Relaxed structures: Imm2 Cu2SnTe3(010) on P42/mnm CrO2(100)

1 cell of Cu2SnTe3(010) on 2 of CrO2(100), with [100] along [010]; the film is strained by +1.3% and −3.5% in the plane and +1.5% along its normal. The learned potential PET-MAD placed the film on the substrate, for up to three pairs of terminations. DFT then relaxed up to 6 Å on each side of the interface, with the rest of the substrate held and the rest of the film rigid, and the same atoms of each slab alone.

The interface (12 Cr, 4 Cu, 24 O, 2 Sn and 6 Te atoms), relaxed in r2SCAN+rVV10:
48
Lattice="0 4.4063 0 -5.8283 0 0 0 0 40.32" pbc="T T F"
O -2.914 1.333 7.233
O 0 1.333 7.233
Cr -4.371 2.203 8.103
Cr -1.457 2.203 8.103
O -2.914 3.073 8.972
O 0 3.073 8.972
O -4.371 0.87 9.436
O -1.457 0.87 9.436
Cr -2.914 0 10.306
Cr 0 0 10.306
O -4.371 3.537 11.176
O -1.457 3.537 11.176
O -2.914 1.333 11.639
O 0 1.333 11.639
Cr -4.371 2.203 12.509
Cr -1.457 2.203 12.509
O -2.914 3.073 13.379
O 0 3.073 13.379
O -4.371 0.87 13.842
O -1.457 0.87 13.842
Cr -2.912 4.395 14.688
Cr -0.002 4.4 14.694
O -4.369 3.528 15.553
O -1.46 3.526 15.557
O -2.912 1.31 16.077
O -0.002 1.327 16.064
Cr -4.359 2.21 16.868
Cr -1.471 2.202 16.889
O -5.824 3.137 17.749
O -2.913 3.125 17.777
O -4.407 0.994 18.339
O -1.426 0.998 18.368
Cr -5.8 4.294 19.003
Cr -2.934 4.398 19.072
O -4.446 3.759 20.018
O -1.355 3.749 20.058
Te -2.829 1.573 21.877
Cu -1.553 3.763 21.972
Te -0.259 3.688 24.113
Sn -4.277 1.472 24.168
Cu -1.507 3.696 26.351
Te -2.79 1.494 26.515
Te -5.716 3.687 28.333
Cu -4.433 1.483 28.443
Te -3.144 1.49 30.666
Sn -1.34 3.69 30.721
Cu -4.907 1.484 32.472
Te -0.091 3.689 33.168

The strained slab of Imm2 Cu2SnTe3(010) alone (4 Cu, 2 Sn and 6 Te atoms), relaxed in r2SCAN+rVV10:
12
Lattice="0 4.4063 0 -5.8283 0 0 0 0 25.6" pbc="T T F"
Te -2.926 1.244 7.049
Cu -1.925 3.447 7.772
Sn -4.195 1.244 9.485
Te -0.18 3.447 9.579
Cu -1.474 3.446 11.789
Te -2.749 1.243 11.866
Te -5.653 3.443 13.736
Cu -4.37 1.239 13.845
Te -3.081 1.245 16.068
Sn -1.276 3.446 16.124
Cu -4.843 1.24 17.874
Te -0.028 3.445 18.57
